Relaxed surfaces of Cu2ZnGeS4 (I-42m)

Miller indices refer to the conventional cell with roughly a = 5.3 Å, c = 10.5 Å. A slab's termination, or an adsorbate's site, needn't be the most stable one. Unless it was free, the lattice is the bulk crystal's, which may come from another functional.

A (001) slab (6 Cu, 3 Ge, 12 S and 3 Zn atoms), relaxed in r2SCAN+rVV10:
24
Lattice="5.26 0 0 0 5.26 0 0 0 30.012" pbc="T T F"
Cu 0 2.63 8.051
S 3.727 1.221 8.321
S 1.533 4.039 8.321
Zn 0 0 9.666
Ge 2.63 2.63 9.711
S 1.341 1.361 11.061
S 3.919 3.899 11.061
Cu 2.63 0 12.344
Cu 0 2.63 12.373
S 3.981 1.272 13.66
S 1.279 3.988 13.66
Ge 0 0 15.006
Zn 2.63 2.63 15.006
S 1.279 1.272 16.352
S 3.981 3.988 16.352
Cu 0 2.63 17.639
Cu 2.63 0 17.668
S 3.919 1.361 18.951
S 1.341 3.899 18.951
Zn 0 0 20.346
Ge 2.63 2.63 20.301
S 1.533 1.221 21.691
S 3.727 4.039 21.691
Cu 0 2.63 21.961

A (001) slab (6 Cu, 3 Ge, 12 S and 3 Zn atoms), relaxed in r2SCAN+rVV10 with the first 8 atoms held:
24
Lattice="5.26 0 0 0 5.26 0 0 0 28.7123" pbc="T T F"
Cu 2.63 0 12.361
Cu 0 2.63 12.361
S 3.906 1.354 13.66
S 1.354 3.906 13.66
Zn 0 0 15.006
Ge 2.63 2.63 15.006
S 1.354 1.354 16.352
S 3.906 3.906 16.352
Cu 2.63 0 7.279
Cu 0 2.63 7.279
S 3.835 1.425 8.138
S 1.425 3.835 8.138
Ge 0 0 9.613
Zn 2.63 2.63 9.769
S 1.288 1.288 11.051
S 3.972 3.972 11.051
Cu 2.63 0 17.702
Cu 0 2.63 17.702
S 3.985 1.276 18.949
S 1.276 3.985 18.949
Ge 0 0 20.389
Zn 2.63 2.63 20.401
S 1.259 1.259 21.647
S 4.001 4.001 21.647

A (112) slab (8 Cu, 4 Ge, 16 S and 4 Zn atoms), relaxed in r2SCAN+rVV10 with the first 16 atoms held:
32
Lattice="6.4672 0 0 0 7.4388 0 0 0 24.0612" pbc="T T F"
S 3.227 1.804 10.132
S 0.063 3.719 10.113
S 3.227 5.635 10.132
S 6.467 0 10.204
Ge 4.328 0 10.906
Cu 1.095 1.86 10.906
Zn 4.328 3.719 10.906
Cu 1.095 5.579 10.906
S 4.391 0 13.155
S 1.088 1.915 13.175
S 4.327 3.719 13.246
S 1.088 5.524 13.175
Zn 2.189 0 13.948
Cu 5.423 1.86 13.948
Ge 2.189 3.719 13.948
Cu 5.423 5.579 13.948
S 5.394 1.929 7.049
S 5.394 5.51 7.049
S 2.212 0 7.089
S 2.125 3.719 7.105
Zn 0.046 0 7.766
Cu 3.209 1.851 7.778
Ge 0.007 3.719 7.814
Cu 3.209 5.588 7.778
S 2.25 3.719 16.223
S 2.089 0 16.283
S 5.462 1.732 16.274
S 5.462 5.707 16.274
Cu 3.302 1.797 16.442
Zn 6.435 3.719 16.413
Cu 3.302 5.642 16.442
Ge 0.081 0 17.517

A (102) slab (12 Cu, 6 Ge, 24 S and 6 Zn atoms), relaxed in r2SCAN+rVV10:
48
Lattice="5.26 0 0 0 14.921 0 0 0 23.5536" pbc="T T F"
S 1.285 3.87 6.772
S 1.463 11.294 6.781
S 1.263 0.065 7.104
S 1.289 7.593 7.07
Zn 2.313 2.096 7.559
Cu 2.206 5.667 7.595
Cu 2.374 13.113 7.604
Ge 2.162 9.492 7.765
Cu 0.244 3.774 8.762
Cu 0.315 11.202 8.757
S 4.116 13.053 8.946
Ge 0.05 0.054 8.952
S 4.095 1.944 9.035
S 3.925 5.51 9.033
Zn 5.241 7.381 8.995
S 4.032 9.458 8.957
S 1.332 0.106 10.822
Cu 2.694 1.94 10.836
S 1.368 3.798 10.793
Cu 2.7 9.364 10.803
S 1.345 11.21 10.819
Zn 2.698 13.134 10.831
Ge 2.665 5.621 10.892
S 1.4 7.498 10.891
Cu 0.064 0.045 12.718
S 3.962 1.878 12.731
Zn 0.068 3.772 12.723
S 3.975 5.696 12.735
S 4.03 9.407 12.662
Ge 0.035 11.285 12.662
Cu 0.07 7.541 12.751
S 3.998 13.107 12.761
S 1.465 0.04 14.519
S 1.295 11.395 14.52
Ge 2.68 1.93 14.602
S 1.486 3.852 14.607
S 1.402 7.448 14.597
Zn 2.611 9.524 14.559
Cu 2.945 5.703 14.797
Cu 2.874 13.131 14.792
Ge 4.792 7.413 15.789
Cu 5.004 3.792 15.949
Cu 4.836 11.238 15.958
Zn 4.943 14.81 15.994
S 3.893 1.92 16.45
S 3.919 9.312 16.483
S 4.093 5.611 16.773
S 3.915 13.035 16.782

A (110) slab (6 Cu, 3 Ge, 12 S and 3 Zn atoms), relaxed in r2SCAN+rVV10 with the first 8 atoms held:
24
Lattice="6.4672 0 0 -2.1891 6.0855 0 0 0 23.4941" pbc="T T F"
Ge 0 0 10.789
S -0.063 2.25 10.789
Zn 2.139 3.043 10.789
S 2.14 5.383 10.789
Cu 3.234 0 12.649
Cu -1.095 3.043 12.649
S -1.088 5.312 12.594
S 3.24 2.269 12.705
Ge 2.175 3.018 6.866
S -0.07 2.439 6.966
S 1.96 5.326 6.966
Zn 6.081 0.271 7.482
Cu 3.26 0.043 8.895
S 3.195 2.3 8.872
Cu 5.341 3.003 8.895
S -1.105 5.324 8.974
S 0.033 2.3 14.488
S 2.125 5.276 14.488
Ge 2.175 3.017 14.56
Zn -2.097 6.02 14.657
Cu 2.876 0.105 15.913
Cu 5.153 3.344 15.913
S 3.222 2.282 16.355
S -1.212 5.398 16.63
